Relaxed surfaces of Ta4Nb3W (P4/mmm)

Miller indices refer to the conventional cell with roughly a = 6.6 Å, c = 3.3 Å. A slab's termination, or an adsorbate's site, needn't be the most stable one. Unless it was free, the lattice is the bulk crystal's, which may come from another functional.

A (110) slab (6 Nb, 8 Ta and 2 W atoms), relaxed in r2SCAN with the first 8 atoms held:
16
Lattice="3.2773 0 0 0 9.2983 0 0 0 21.9199" pbc="T T F"
Nb 1.639 4.649 6.249
W 1.639 0 6.34
Ta 0 2.259 6.301
Ta 0 7.04 6.301
Ta 0 0 8.478
Nb 1.639 2.325 8.525
Nb 1.639 6.974 8.525
Ta 0 4.649 8.571
W 1.639 4.649 10.849
Nb 1.639 0 10.851
Ta 0 2.364 10.865
Ta 0 6.934 10.865
Ta 0 0 13.038
Ta 0 4.649 13.008
Nb 1.639 2.316 13.128
Nb 1.639 6.982 13.128

A (110) slab (6 Nb, 8 Ta and 2 W atoms), relaxed in r2SCAN with the first 8 atoms held:
16
Lattice="3.2773 0 0 0 9.2983 0 0 0 21.9199" pbc="T T F"
Nb 1.639 2.317 6.302
Nb 1.639 6.981 6.302
Ta 0 0 6.388
Ta 0 4.649 6.413
Nb 1.639 0 8.571
Ta 0 2.371 8.571
W 1.639 4.649 8.571
Ta 0 6.928 8.571
Ta 0 0 10.908
Nb 1.639 2.339 10.908
Ta 0 4.649 10.884
Nb 1.639 6.96 10.908
W 1.639 0 13.063
Ta 0 2.25 13.125
Ta 0 7.049 13.125
Nb 1.639 4.649 13.192

A (110) slab with CO added as an adsorbate (1 C, 12 Nb, 1 O, 16 Ta and 4 W atoms), relaxed in r2SCAN with the first 16 atoms held:
34
Lattice="6.5546 0 0 0 9.2983 0 0 0 21.9199" pbc="T T F"
Nb 1.639 2.317 6.302
Nb 4.916 2.317 6.302
Nb 1.639 6.981 6.302
Nb 4.916 6.981 6.302
Ta 0 0 6.388
Ta 3.277 0 6.388
Ta 0 4.649 6.413
Ta 3.277 4.649 6.413
Nb 1.639 0 8.571
Nb 4.916 0 8.571
Ta 0 2.371 8.571
Ta 3.277 2.371 8.571
W 1.639 4.649 8.571
W 4.916 4.649 8.571
Ta 0 6.928 8.571
Ta 3.277 6.928 8.571
Ta 3.277 4.644 10.823
Ta 0 0.002 10.942
Ta 3.277 0.001 10.879
Nb 1.631 2.328 10.921
Nb 4.923 2.328 10.921
Ta 0 4.654 10.875
Nb 1.637 6.982 10.91
Nb 4.917 6.982 10.911
Ta 3.277 2.181 13.1
Ta 3.277 7.124 13.137
W 1.64 9.27 13.074
W 4.914 9.27 13.073
Nb 1.709 4.675 13.203
Nb 4.845 4.675 13.203
Ta 0 7.047 13.197
Ta 0 2.23 13.302
C 0 3.946 14.386
O 6.553 5.281 14.579

A (110) slab with CO added as an adsorbate (1 C, 12 Nb, 1 O, 16 Ta and 4 W atoms), relaxed in r2SCAN with the first 16 atoms held:
34
Lattice="6.5546 0 0 0 9.2983 0 0 0 21.9199" pbc="T T F"
Nb 1.639 2.317 6.302
Nb 4.916 2.317 6.302
Nb 1.639 6.981 6.302
Nb 4.916 6.981 6.302
Ta 0 0 6.388
Ta 3.277 0 6.388
Ta 0 4.649 6.413
Ta 3.277 4.649 6.413
Nb 1.639 0 8.571
Nb 4.916 0 8.571
Ta 0 2.371 8.571
Ta 3.277 2.371 8.571
W 1.639 4.649 8.571
W 4.916 4.649 8.571
Ta 0 6.928 8.571
Ta 3.277 6.928 8.571
Nb 4.916 2.334 10.845
Nb 1.639 2.331 10.921
Ta 0 4.653 10.876
Ta 3.277 4.653 10.876
Nb 1.639 6.96 10.934
Nb 4.916 6.954 10.883
Ta 3.279 9.282 10.919
Ta 6.553 9.282 10.919
W 4.916 9.213 13.019
Ta 3.359 2.286 13.153
Ta 6.472 2.286 13.153
Nb 1.639 4.639 13.223
Nb 4.916 4.737 13.199
Ta 3.279 6.996 13.155
Ta 6.553 6.996 13.155
W 1.639 9.237 13.179
C 1.638 1.507 14.354
O 1.638 2.815 14.604
